Relaxed structures from a DFT study of these cases:
- a 2-atom Pt cluster on bare TaC(100)
- a single Pt adatom on bare TaC(100)
- a 3-atom Pt cluster on bare TaC(100)
- a 4-atom Pt cluster on bare TaC(100)
- a 5-atom Pt cluster on bare TaC(100)
- a 6-atom Pt cluster on bare TaC(100)

They can include metastable forms and reference structures, such as a clean host or a free molecule. Learned potentials proposed many of the starting structures, and made any amorphous part.

A slab (C52Pt5Ta52), relaxed in RPBE with the first 52 atoms held:
109
Lattice="11.3545 0 0 0 11.3545 0 0 0 25.2" pbc="T T F"
C 0 0 2
Ta 2.184 0.437 2
C 4.367 0.873 2
Ta 6.551 1.31 2
C 8.734 1.747 2
Ta 10.918 2.184 2
C 1.747 2.62 2
Ta 3.93 3.057 2
C 6.114 3.494 2
Ta 8.298 3.93 2
C 10.481 4.367 2
Ta 1.31 4.804 2
C 3.494 5.24 2
Ta 5.677 5.677 2
C 7.861 6.114 2
Ta 10.044 6.551 2
C 0.873 6.987 2
Ta 3.057 7.424 2
C 5.24 7.861 2
Ta 7.424 8.298 2
C 9.608 8.734 2
Ta 0.437 9.171 2
C 2.62 9.608 2
Ta 4.804 10.044 2
C 6.987 10.481 2
Ta 9.171 10.918 2
Ta 0 0 4.227
C 2.184 0.437 4.227
Ta 4.367 0.873 4.227
C 6.551 1.31 4.227
Ta 8.734 1.747 4.227
C 10.918 2.184 4.227
Ta 1.747 2.62 4.227
C 3.93 3.057 4.227
Ta 6.114 3.494 4.227
C 8.298 3.93 4.227
Ta 10.481 4.367 4.227
C 1.31 4.804 4.227
Ta 3.494 5.24 4.227
C 5.677 5.677 4.227
Ta 7.861 6.114 4.227
C 10.044 6.551 4.227
Ta 0.873 6.987 4.227
C 3.057 7.424 4.227
Ta 5.24 7.861 4.227
C 7.424 8.298 4.227
Ta 9.608 8.734 4.227
C 0.437 9.171 4.227
Ta 2.62 9.608 4.227
C 4.804 10.044 4.227
Ta 6.987 10.481 4.227
C 9.171 10.918 4.227
Ta 2.195 0.434 6.448
Ta 10.92 2.183 6.429
Ta 8.294 3.92 6.426
Ta 1.325 4.809 6.434
Ta 5.662 5.676 6.436
Ta 10.049 6.549 6.416
Ta 7.417 8.304 6.411
Ta 0.45 9.173 6.432
Ta 9.161 10.923 6.425
C 11.351 0.002 6.507
C 4.368 0.872 6.52
Ta 6.542 1.303 6.466
C 8.731 1.745 6.503
C 1.74 2.623 6.526
Ta 3.932 3.05 6.461
C 6.118 3.496 6.517
C 10.483 4.368 6.496
C 3.494 5.24 6.53
C 7.863 6.112 6.495
C 0.874 6.988 6.502
Ta 3.065 7.436 6.473
C 5.247 7.861 6.535
C 9.609 8.735 6.494
C 2.611 9.609 6.54
Ta 4.796 10.044 6.473
C 6.989 10.478 6.528
Ta 8.759 1.756 8.616
C 3.924 3.083 8.637
Ta 6.179 3.562 8.65
Ta 10.463 4.372 8.595
Ta 7.881 6.12 8.589
Ta 0.824 6.958 8.614
Ta 9.615 8.727 8.587
Ta 11.31 11.352 8.617
C 2.14 0.435 8.675
Ta 4.371 0.878 8.719
C 6.59 1.33 8.701
Ta 1.663 2.658 8.661
Ta 3.482 5.241 8.695
C 3.014 7.391 8.671
Ta 5.321 7.827 8.689
Ta 2.526 9.591 8.726
C 4.819 10.038 8.652
Ta 7.064 10.446 8.674
C 10.911 2.19 8.807
C 8.31 3.937 8.795
C 1.294 4.809 8.794
C 5.69 5.679 8.802
C 10.034 6.549 8.795
C 7.436 8.286 8.785
C 0.414 9.17 8.793
C 9.178 10.913 8.809
Pt 3.985 2.909 10.617
Pt 3.331 7.747 10.63
Pt 2.539 0.469 10.664
Pt 6.166 1.093 10.68
Pt 4.772 10.052 10.672

A slab (C52Pt5Ta52), relaxed in PBEsol with the first 52 atoms held:
109
Lattice="11.3545 0 0 0 11.3545 0 0 0 25.2" pbc="T T F"
C 0 0 2
Ta 2.184 0.437 2
C 4.367 0.873 2
Ta 6.551 1.31 2
C 8.734 1.747 2
Ta 10.918 2.184 2
C 1.747 2.62 2
Ta 3.93 3.057 2
C 6.114 3.494 2
Ta 8.298 3.93 2
C 10.481 4.367 2
Ta 1.31 4.804 2
C 3.494 5.24 2
Ta 5.677 5.677 2
C 7.861 6.114 2
Ta 10.044 6.551 2
C 0.873 6.987 2
Ta 3.057 7.424 2
C 5.24 7.861 2
Ta 7.424 8.298 2
C 9.608 8.734 2
Ta 0.437 9.171 2
C 2.62 9.608 2
Ta 4.804 10.044 2
C 6.987 10.481 2
Ta 9.171 10.918 2
Ta 0 0 4.227
C 2.184 0.437 4.227
Ta 4.367 0.873 4.227
C 6.551 1.31 4.227
Ta 8.734 1.747 4.227
C 10.918 2.184 4.227
Ta 1.747 2.62 4.227
C 3.93 3.057 4.227
Ta 6.114 3.494 4.227
C 8.298 3.93 4.227
Ta 10.481 4.367 4.227
C 1.31 4.804 4.227
Ta 3.494 5.24 4.227
C 5.677 5.677 4.227
Ta 7.861 6.114 4.227
C 10.044 6.551 4.227
Ta 0.873 6.987 4.227
C 3.057 7.424 4.227
Ta 5.24 7.861 4.227
C 7.424 8.298 4.227
Ta 9.608 8.734 4.227
C 0.437 9.171 4.227
Ta 2.62 9.608 4.227
C 4.804 10.044 4.227
Ta 6.987 10.481 4.227
C 9.171 10.918 4.227
Ta 2.193 0.435 6.41
Ta 6.543 1.302 6.428
Ta 10.92 2.184 6.386
Ta 3.933 3.052 6.422
Ta 8.295 3.918 6.384
Ta 1.326 4.81 6.394
Ta 5.661 5.675 6.395
Ta 10.051 6.549 6.375
Ta 3.066 7.437 6.438
Ta 7.417 8.304 6.371
Ta 0.449 9.173 6.389
Ta 4.795 10.042 6.431
Ta 9.16 10.923 6.384
C 11.348 0.002 6.464
C 4.367 0.871 6.455
C 8.733 1.745 6.461
C 1.739 2.626 6.481
C 6.12 3.497 6.473
C 10.483 4.368 6.455
C 3.494 5.241 6.485
C 7.863 6.111 6.453
C 0.873 6.989 6.461
C 5.249 7.859 6.486
C 9.609 8.735 6.453
C 2.607 9.609 6.488
C 6.991 10.477 6.482
Ta 8.761 1.756 8.539
Ta 10.463 4.371 8.519
Ta 7.882 6.12 8.513
Ta 0.823 6.957 8.539
Ta 9.615 8.727 8.512
Ta 11.307 11.352 8.538
C 2.13 0.435 8.593
Ta 4.369 0.877 8.596
C 6.595 1.333 8.62
Ta 1.661 2.659 8.584
C 3.92 3.091 8.55
Ta 6.183 3.564 8.574
Ta 3.482 5.241 8.612
C 3.006 7.383 8.59
Ta 5.331 7.824 8.604
Ta 2.514 9.597 8.633
C 4.824 10.034 8.563
Ta 7.067 10.443 8.595
C 10.911 2.191 8.713
C 8.311 3.937 8.702
C 1.294 4.808 8.706
C 5.691 5.678 8.715
C 10.034 6.549 8.698
C 7.437 8.286 8.695
C 0.412 9.171 8.704
C 9.177 10.914 8.717
Pt 2.604 0.473 10.522
Pt 6.107 1.059 10.533
Pt 4.008 2.851 10.475
Pt 3.36 7.808 10.481
Pt 4.747 10.075 10.53

A slab (C52Pt5Ta52), relaxed in RPBE with the first 52 atoms held:
109
Lattice="11.3545 0 0 0 11.3545 0 0 0 25.2" pbc="T T F"
C 0 0 2
Ta 2.184 0.437 2
C 4.367 0.873 2
Ta 6.551 1.31 2
C 8.734 1.747 2
Ta 10.918 2.184 2
C 1.747 2.62 2
Ta 3.93 3.057 2
C 6.114 3.494 2
Ta 8.298 3.93 2
C 10.481 4.367 2
Ta 1.31 4.804 2
C 3.494 5.24 2
Ta 5.677 5.677 2
C 7.861 6.114 2
Ta 10.044 6.551 2
C 0.873 6.987 2
Ta 3.057 7.424 2
C 5.24 7.861 2
Ta 7.424 8.298 2
C 9.608 8.734 2
Ta 0.437 9.171 2
C 2.62 9.608 2
Ta 4.804 10.044 2
C 6.987 10.481 2
Ta 9.171 10.918 2
Ta 0 0 4.227
C 2.184 0.437 4.227
Ta 4.367 0.873 4.227
C 6.551 1.31 4.227
Ta 8.734 1.747 4.227
C 10.918 2.184 4.227
Ta 1.747 2.62 4.227
C 3.93 3.057 4.227
Ta 6.114 3.494 4.227
C 8.298 3.93 4.227
Ta 10.481 4.367 4.227
C 1.31 4.804 4.227
Ta 3.494 5.24 4.227
C 5.677 5.677 4.227
Ta 7.861 6.114 4.227
C 10.044 6.551 4.227
Ta 0.873 6.987 4.227
C 3.057 7.424 4.227
Ta 5.24 7.861 4.227
C 7.424 8.298 4.227
Ta 9.608 8.734 4.227
C 0.437 9.171 4.227
Ta 2.62 9.608 4.227
C 4.804 10.044 4.227
Ta 6.987 10.481 4.227
C 9.171 10.918 4.227
Ta 10.921 2.177 6.425
Ta 8.3 3.926 6.433
Ta 1.315 4.806 6.433
Ta 5.67 5.674 6.425
Ta 10.044 6.551 6.421
Ta 3.064 7.427 6.425
Ta 7.419 8.296 6.433
Ta 0.435 9.176 6.433
Ta 9.168 10.925 6.425
C 11.353 0 6.527
Ta 2.185 0.438 6.463
C 4.367 0.873 6.518
Ta 6.55 1.309 6.463
C 8.736 1.747 6.527
C 1.742 2.626 6.528
Ta 3.932 3.056 6.463
C 6.12 3.499 6.528
C 10.482 4.368 6.498
C 3.494 5.242 6.527
C 7.862 6.113 6.498
C 0.873 6.989 6.498
C 5.241 7.859 6.527
C 9.606 8.733 6.498
C 2.614 9.602 6.528
Ta 4.803 10.045 6.463
C 6.993 10.475 6.528
C 2.155 0.436 8.63
C 6.579 1.311 8.63
C 3.93 3.085 8.63
Ta 10.466 4.382 8.597
Ta 7.875 6.129 8.597
Ta 0.859 6.972 8.597
Ta 9.623 8.72 8.597
C 4.804 10.016 8.63
Ta 4.367 0.873 8.703
Ta 8.761 1.754 8.655
Ta 1.672 2.674 8.67
Ta 6.168 3.568 8.67
Ta 3.486 5.268 8.655
Ta 5.248 7.833 8.655
Ta 2.567 9.533 8.67
Ta 7.062 10.427 8.67
Ta 11.327 11.347 8.654
C 10.911 2.191 8.803
C 8.31 3.937 8.796
C 1.304 4.816 8.796
C 5.685 5.684 8.803
C 10.044 6.551 8.8
C 3.049 7.418 8.803
C 7.431 8.285 8.796
C 0.425 9.165 8.796
C 9.177 10.91 8.803
Pt 2.37 0.459 10.624
Pt 6.365 1.289 10.625
Pt 3.952 2.87 10.625
Pt 4.783 10.231 10.624
Pt 4.368 0.873 12.406

A slab (C52Pt5Ta52), relaxed in PBEsol with the first 52 atoms held:
109
Lattice="11.3545 0 0 0 11.3545 0 0 0 25.2" pbc="T T F"
C 0 0 2
Ta 2.184 0.437 2
C 4.367 0.873 2
Ta 6.551 1.31 2
C 8.734 1.747 2
Ta 10.918 2.184 2
C 1.747 2.62 2
Ta 3.93 3.057 2
C 6.114 3.494 2
Ta 8.298 3.93 2
C 10.481 4.367 2
Ta 1.31 4.804 2
C 3.494 5.24 2
Ta 5.677 5.677 2
C 7.861 6.114 2
Ta 10.044 6.551 2
C 0.873 6.987 2
Ta 3.057 7.424 2
C 5.24 7.861 2
Ta 7.424 8.298 2
C 9.608 8.734 2
Ta 0.437 9.171 2
C 2.62 9.608 2
Ta 4.804 10.044 2
C 6.987 10.481 2
Ta 9.171 10.918 2
Ta 0 0 4.227
C 2.184 0.437 4.227
Ta 4.367 0.873 4.227
C 6.551 1.31 4.227
Ta 8.734 1.747 4.227
C 10.918 2.184 4.227
Ta 1.747 2.62 4.227
C 3.93 3.057 4.227
Ta 6.114 3.494 4.227
C 8.298 3.93 4.227
Ta 10.481 4.367 4.227
C 1.31 4.804 4.227
Ta 3.494 5.24 4.227
C 5.677 5.677 4.227
Ta 7.861 6.114 4.227
C 10.044 6.551 4.227
Ta 0.873 6.987 4.227
C 3.057 7.424 4.227
Ta 5.24 7.861 4.227
C 7.424 8.298 4.227
Ta 9.608 8.734 4.227
C 0.437 9.171 4.227
Ta 2.62 9.608 4.227
C 4.804 10.044 4.227
Ta 6.987 10.481 4.227
C 9.171 10.918 4.227
Ta 2.184 0.439 6.421
Ta 6.55 1.308 6.421
Ta 10.921 2.176 6.387
Ta 3.932 3.057 6.421
Ta 8.3 3.925 6.391
Ta 1.316 4.806 6.391
Ta 5.669 5.675 6.387
Ta 10.044 6.551 6.38
Ta 3.065 7.427 6.387
Ta 7.418 8.296 6.391
Ta 0.435 9.177 6.391
Ta 4.802 10.045 6.421
Ta 9.168 10.926 6.387
C 11.353 0 6.48
C 4.367 0.873 6.46
C 8.736 1.747 6.48
C 1.741 2.628 6.483
C 6.122 3.5 6.483
C 10.483 4.368 6.457
C 3.493 5.242 6.48
C 7.861 6.112 6.457
C 0.873 6.989 6.457
C 5.241 7.859 6.48
C 9.606 8.734 6.457
C 2.613 9.602 6.483
C 6.993 10.473 6.483
C 2.149 0.435 8.546
C 6.585 1.311 8.545
C 3.929 3.091 8.545
Ta 10.465 4.381 8.52
Ta 7.875 6.13 8.52
Ta 0.859 6.972 8.52
Ta 9.623 8.72 8.52
C 4.805 10.01 8.546
Ta 4.367 0.873 8.594
Ta 8.762 1.755 8.572
Ta 1.671 2.674 8.591
Ta 6.167 3.569 8.591
Ta 3.486 5.268 8.572
Ta 5.248 7.833 8.572
Ta 2.567 9.532 8.59
Ta 7.063 10.428 8.591
Ta 11.327 11.346 8.572
C 10.912 2.191 8.712
C 8.309 3.936 8.704
C 1.305 4.816 8.704
C 5.685 5.683 8.712
C 10.044 6.551 8.703
C 3.049 7.418 8.712
C 7.429 8.286 8.704
C 0.425 9.165 8.704
C 9.176 10.91 8.712
Pt 2.413 0.468 10.492
Pt 6.321 1.28 10.492
Pt 3.961 2.828 10.492
Pt 4.774 10.275 10.492
Pt 4.367 0.875 12.24

A slab (C52Pt6Ta52), relaxed in r2SCAN+rVV10 with the first 52 atoms held:
110
Lattice="11.3545 0 0 0 11.3545 0 0 0 25.2" pbc="T T F"
C 0 0 2
Ta 2.184 0.437 2
C 4.367 0.873 2
Ta 6.551 1.31 2
C 8.734 1.747 2
Ta 10.918 2.184 2
C 1.747 2.62 2
Ta 3.93 3.057 2
C 6.114 3.494 2
Ta 8.298 3.93 2
C 10.481 4.367 2
Ta 1.31 4.804 2
C 3.494 5.24 2
Ta 5.677 5.677 2
C 7.861 6.114 2
Ta 10.044 6.551 2
C 0.873 6.987 2
Ta 3.057 7.424 2
C 5.24 7.861 2
Ta 7.424 8.298 2
C 9.608 8.734 2
Ta 0.437 9.171 2
C 2.62 9.608 2
Ta 4.804 10.044 2
C 6.987 10.481 2
Ta 9.171 10.918 2
Ta 0 0 4.227
C 2.184 0.437 4.227
Ta 4.367 0.873 4.227
C 6.551 1.31 4.227
Ta 8.734 1.747 4.227
C 10.918 2.184 4.227
Ta 1.747 2.62 4.227
C 3.93 3.057 4.227
Ta 6.114 3.494 4.227
C 8.298 3.93 4.227
Ta 10.481 4.367 4.227
C 1.31 4.804 4.227
Ta 3.494 5.24 4.227
C 5.677 5.677 4.227
Ta 7.861 6.114 4.227
C 10.044 6.551 4.227
Ta 0.873 6.987 4.227
C 3.057 7.424 4.227
Ta 5.24 7.861 4.227
C 7.424 8.298 4.227
Ta 9.608 8.734 4.227
C 0.437 9.171 4.227
Ta 2.62 9.608 4.227
C 4.804 10.044 4.227
Ta 6.987 10.481 4.227
C 9.171 10.918 4.227
Ta 2.191 0.422 6.445
Ta 6.542 1.305 6.379
Ta 10.929 2.174 6.386
Ta 3.93 3.057 6.394
Ta 8.286 3.94 6.387
Ta 1.319 4.809 6.379
Ta 5.67 5.691 6.445
Ta 10.035 6.568 6.399
Ta 3.056 7.427 6.4
Ta 7.414 8.297 6.446
Ta 0.446 9.172 6.446
Ta 4.804 10.041 6.4
Ta 9.18 10.9 6.399
C 0 0.003 6.489
C 4.372 0.878 6.509
C 8.736 1.748 6.472
C 1.749 2.618 6.48
C 6.112 3.496 6.479
C 10.479 4.367 6.472
C 3.489 5.236 6.509
C 7.861 6.111 6.489
C 0.868 6.981 6.503
C 5.24 7.861 6.476
C 9.608 8.734 6.498
C 2.621 9.608 6.476
C 6.993 10.487 6.503
Ta 8.731 1.766 8.537
Ta 10.485 4.348 8.537
Ta 11.282 0.057 8.594
C 2.153 0.487 8.617
Ta 4.406 0.934 8.625
Ta 1.736 2.642 8.563
Ta 6.125 3.472 8.562
Ta 3.455 5.18 8.625
C 5.708 5.627 8.618
Ta 7.932 6.056 8.594
Ta 0.831 6.913 8.623
C 3.048 7.414 8.577
Ta 5.232 7.869 8.632
C 7.47 8.277 8.598
Ta 9.607 8.734 8.626
C 0.392 9.191 8.597
Ta 2.629 9.6 8.632
C 4.813 10.055 8.577
Ta 7.029 10.555 8.622
C 6.561 1.313 8.729
C 10.91 2.198 8.722
C 3.93 3.057 8.739
C 8.306 3.916 8.722
C 1.299 4.801 8.729
C 10.047 6.538 8.741
C 9.169 10.93 8.741
Pt 2.441 0.041 10.537
Pt 5.418 6.077 10.538
Pt 7.03 8.397 10.52
Pt 0.83 9.075 10.52
Pt 3.097 7.532 10.57
Pt 4.758 9.934 10.571

A slab (C52Pt6Ta52), relaxed in r2SCAN+rVV10 with the first 52 atoms held:
110
Lattice="11.3545 0 0 0 11.3545 0 0 0 25.2" pbc="T T F"
C 0 0 2
Ta 2.184 0.437 2
C 4.367 0.873 2
Ta 6.551 1.31 2
C 8.734 1.747 2
Ta 10.918 2.184 2
C 1.747 2.62 2
Ta 3.93 3.057 2
C 6.114 3.494 2
Ta 8.298 3.93 2
C 10.481 4.367 2
Ta 1.31 4.804 2
C 3.494 5.24 2
Ta 5.677 5.677 2
C 7.861 6.114 2
Ta 10.044 6.551 2
C 0.873 6.987 2
Ta 3.057 7.424 2
C 5.24 7.861 2
Ta 7.424 8.298 2
C 9.608 8.734 2
Ta 0.437 9.171 2
C 2.62 9.608 2
Ta 4.804 10.044 2
C 6.987 10.481 2
Ta 9.171 10.918 2
Ta 0 0 4.227
C 2.184 0.437 4.227
Ta 4.367 0.873 4.227
C 6.551 1.31 4.227
Ta 8.734 1.747 4.227
C 10.918 2.184 4.227
Ta 1.747 2.62 4.227
C 3.93 3.057 4.227
Ta 6.114 3.494 4.227
C 8.298 3.93 4.227
Ta 10.481 4.367 4.227
C 1.31 4.804 4.227
Ta 3.494 5.24 4.227
C 5.677 5.677 4.227
Ta 7.861 6.114 4.227
C 10.044 6.551 4.227
Ta 0.873 6.987 4.227
C 3.057 7.424 4.227
Ta 5.24 7.861 4.227
C 7.424 8.298 4.227
Ta 9.608 8.734 4.227
C 0.437 9.171 4.227
Ta 2.62 9.608 4.227
C 4.804 10.044 4.227
Ta 6.987 10.481 4.227
C 9.171 10.918 4.227
Ta 2.182 0.45 6.398
Ta 6.541 1.324 6.402
Ta 10.923 2.186 6.411
Ta 8.292 3.928 6.432
Ta 1.322 4.794 6.441
Ta 5.672 5.655 6.402
Ta 10.048 6.547 6.429
Ta 3.055 7.418 6.374
Ta 7.438 8.298 6.395
Ta 0.426 9.163 6.388
Ta 4.805 10.048 6.385
Ta 9.177 10.919 6.391
C 4.366 0.873 6.475
C 8.728 1.74 6.504
C 1.75 2.61 6.509
Ta 3.923 3.07 6.451
C 6.111 3.49 6.51
C 10.481 4.366 6.474
C 3.494 5.252 6.514
C 7.852 6.118 6.497
C 0.878 6.99 6.501
C 5.245 7.86 6.473
C 9.608 8.735 6.493
C 2.619 9.61 6.474
C 6.987 10.483 6.475
C 0 11.348 6.496
C 10.926 2.144 8.55
Ta 5.237 7.885 8.537
Ta 2.628 9.616 8.535
Ta 6.984 10.461 8.543
Ta 4.4 0.818 8.558
Ta 8.696 1.667 8.615
C 3.972 3.001 8.61
C 8.264 3.926 8.568
Ta 10.479 4.368 8.616
C 1.312 4.822 8.574
Ta 7.785 6.17 8.605
C 10.031 6.587 8.57
Ta 0.905 7.062 8.62
Ta 9.599 8.759 8.587
Ta 0.007 11.317 8.59
C 2.186 0.419 8.722
C 6.553 1.295 8.73
Ta 1.762 2.527 8.67
Ta 6.119 3.476 8.653
Ta 3.508 5.332 8.65
C 5.671 5.688 8.729
C 3.063 7.436 8.717
C 7.418 8.302 8.733
C 0.442 9.182 8.73
C 4.807 10.032 8.733
C 9.165 10.909 8.731
Pt 10.892 2.419 10.514
Pt 3.55 3.391 10.518
Pt 8.522 4.002 10.529
Pt 10.221 6.27 10.523
Pt 1.217 4.756 10.576
Pt 10.502 4.303 12.283

A slab (C52Pt6Ta52), relaxed in RPBE with the first 52 atoms held:
110
Lattice="11.3545 0 0 0 11.3545 0 0 0 25.2" pbc="T T F"
C 0 0 2
Ta 2.184 0.437 2
C 4.367 0.873 2
Ta 6.551 1.31 2
C 8.734 1.747 2
Ta 10.918 2.184 2
C 1.747 2.62 2
Ta 3.93 3.057 2
C 6.114 3.494 2
Ta 8.298 3.93 2
C 10.481 4.367 2
Ta 1.31 4.804 2
C 3.494 5.24 2
Ta 5.677 5.677 2
C 7.861 6.114 2
Ta 10.044 6.551 2
C 0.873 6.987 2
Ta 3.057 7.424 2
C 5.24 7.861 2
Ta 7.424 8.298 2
C 9.608 8.734 2
Ta 0.437 9.171 2
C 2.62 9.608 2
Ta 4.804 10.044 2
C 6.987 10.481 2
Ta 9.171 10.918 2
Ta 0 0 4.227
C 2.184 0.437 4.227
Ta 4.367 0.873 4.227
C 6.551 1.31 4.227
Ta 8.734 1.747 4.227
C 10.918 2.184 4.227
Ta 1.747 2.62 4.227
C 3.93 3.057 4.227
Ta 6.114 3.494 4.227
C 8.298 3.93 4.227
Ta 10.481 4.367 4.227
C 1.31 4.804 4.227
Ta 3.494 5.24 4.227
C 5.677 5.677 4.227
Ta 7.861 6.114 4.227
C 10.044 6.551 4.227
Ta 0.873 6.987 4.227
C 3.057 7.424 4.227
Ta 5.24 7.861 4.227
C 7.424 8.298 4.227
Ta 9.608 8.734 4.227
C 0.437 9.171 4.227
Ta 2.62 9.608 4.227
C 4.804 10.044 4.227
Ta 6.987 10.481 4.227
C 9.171 10.918 4.227
Ta 6.545 1.306 6.415
Ta 10.928 2.176 6.421
Ta 3.93 3.057 6.43
Ta 8.287 3.938 6.421
Ta 1.316 4.808 6.415
Ta 10.036 6.565 6.434
Ta 3.058 7.429 6.431
Ta 4.803 10.039 6.432
Ta 9.179 10.903 6.434
C 0 0.002 6.514
Ta 2.189 0.424 6.466
C 4.37 0.876 6.534
C 8.736 1.747 6.497
C 1.749 2.617 6.506
C 6.112 3.497 6.505
C 10.479 4.367 6.497
C 3.491 5.238 6.534
Ta 5.671 5.689 6.466
C 7.861 6.112 6.514
C 0.87 6.983 6.528
C 5.239 7.86 6.517
Ta 7.415 8.297 6.467
C 9.608 8.734 6.527
Ta 0.446 9.171 6.467
C 2.621 9.608 6.517
C 6.991 10.486 6.528
Ta 11.289 0.055 8.646
Ta 8.732 1.764 8.591
Ta 1.737 2.642 8.618
Ta 6.124 3.472 8.618
Ta 10.483 4.35 8.591
Ta 7.926 6.059 8.646
C 3.047 7.413 8.648
C 4.814 10.056 8.647
C 2.159 0.479 8.688
Ta 4.404 0.93 8.675
Ta 3.457 5.184 8.675
C 5.701 5.635 8.687
Ta 0.833 6.92 8.672
Ta 5.238 7.862 8.714
C 7.46 8.283 8.663
Ta 9.608 8.734 8.685
C 0.4 9.185 8.663
Ta 2.622 9.606 8.714
Ta 7.027 10.549 8.672
C 6.563 1.315 8.799
C 10.91 2.198 8.792
C 3.93 3.057 8.808
C 8.305 3.916 8.792
C 1.298 4.799 8.799
C 10.045 6.538 8.809
C 9.17 10.93 8.809
Pt 7.096 8.378 10.633
Pt 0.767 9.089 10.633
Pt 2.417 0.083 10.656
Pt 5.447 6.031 10.656
Pt 3.082 7.517 10.675
Pt 4.781 9.951 10.674

A slab (C52Pt6Ta52), relaxed in PBEsol with the first 52 atoms held:
110
Lattice="11.3545 0 0 0 11.3545 0 0 0 25.2" pbc="T T F"
C 0 0 2
Ta 2.184 0.437 2
C 4.367 0.873 2
Ta 6.551 1.31 2
C 8.734 1.747 2
Ta 10.918 2.184 2
C 1.747 2.62 2
Ta 3.93 3.057 2
C 6.114 3.494 2
Ta 8.298 3.93 2
C 10.481 4.367 2
Ta 1.31 4.804 2
C 3.494 5.24 2
Ta 5.677 5.677 2
C 7.861 6.114 2
Ta 10.044 6.551 2
C 0.873 6.987 2
Ta 3.057 7.424 2
C 5.24 7.861 2
Ta 7.424 8.298 2
C 9.608 8.734 2
Ta 0.437 9.171 2
C 2.62 9.608 2
Ta 4.804 10.044 2
C 6.987 10.481 2
Ta 9.171 10.918 2
Ta 0 0 4.227
C 2.184 0.437 4.227
Ta 4.367 0.873 4.227
C 6.551 1.31 4.227
Ta 8.734 1.747 4.227
C 10.918 2.184 4.227
Ta 1.747 2.62 4.227
C 3.93 3.057 4.227
Ta 6.114 3.494 4.227
C 8.298 3.93 4.227
Ta 10.481 4.367 4.227
C 1.31 4.804 4.227
Ta 3.494 5.24 4.227
C 5.677 5.677 4.227
Ta 7.861 6.114 4.227
C 10.044 6.551 4.227
Ta 0.873 6.987 4.227
C 3.057 7.424 4.227
Ta 5.24 7.861 4.227
C 7.424 8.298 4.227
Ta 9.608 8.734 4.227
C 0.437 9.171 4.227
Ta 2.62 9.608 4.227
C 4.804 10.044 4.227
Ta 6.987 10.481 4.227
C 9.171 10.918 4.227
Ta 2.19 0.426 6.431
Ta 6.545 1.306 6.376
Ta 10.928 2.175 6.381
Ta 3.93 3.057 6.389
Ta 8.287 3.939 6.382
Ta 1.316 4.808 6.376
Ta 5.671 5.688 6.43
Ta 10.035 6.565 6.394
Ta 3.055 7.425 6.39
Ta 7.417 8.297 6.431
Ta 0.443 9.171 6.431
Ta 4.805 10.043 6.39
Ta 9.18 10.903 6.393
C 0 0.003 6.472
C 4.371 0.878 6.487
C 8.737 1.747 6.455
C 1.748 2.618 6.462
C 6.112 3.496 6.462
C 10.478 4.367 6.455
C 3.49 5.236 6.487
C 7.86 6.111 6.472
C 0.867 6.982 6.482
C 5.24 7.86 6.455
C 9.608 8.734 6.48
C 2.621 9.608 6.455
C 6.993 10.486 6.482
Ta 8.732 1.764 8.516
Ta 1.736 2.644 8.54
Ta 6.124 3.47 8.54
Ta 10.483 4.35 8.516
Ta 11.288 0.055 8.57
C 2.156 0.488 8.605
Ta 4.406 0.933 8.594
Ta 3.454 5.181 8.594
C 5.704 5.626 8.605
Ta 7.928 6.059 8.57
Ta 0.832 6.916 8.592
C 3.042 7.407 8.56
Ta 5.229 7.87 8.592
C 7.469 8.28 8.586
Ta 9.608 8.734 8.598
C 0.392 9.188 8.586
Ta 2.631 9.599 8.592
C 4.819 10.061 8.561
Ta 7.029 10.553 8.592
C 6.564 1.315 8.708
C 10.91 2.199 8.699
C 3.93 3.057 8.717
C 8.305 3.915 8.7
C 1.297 4.799 8.708
C 10.045 6.538 8.719
C 9.171 10.93 8.719
Pt 2.44 0.024 10.509
Pt 5.419 6.09 10.509
Pt 3.115 7.553 10.539
Pt 7.009 8.389 10.495
Pt 0.852 9.079 10.495
Pt 4.744 9.914 10.54
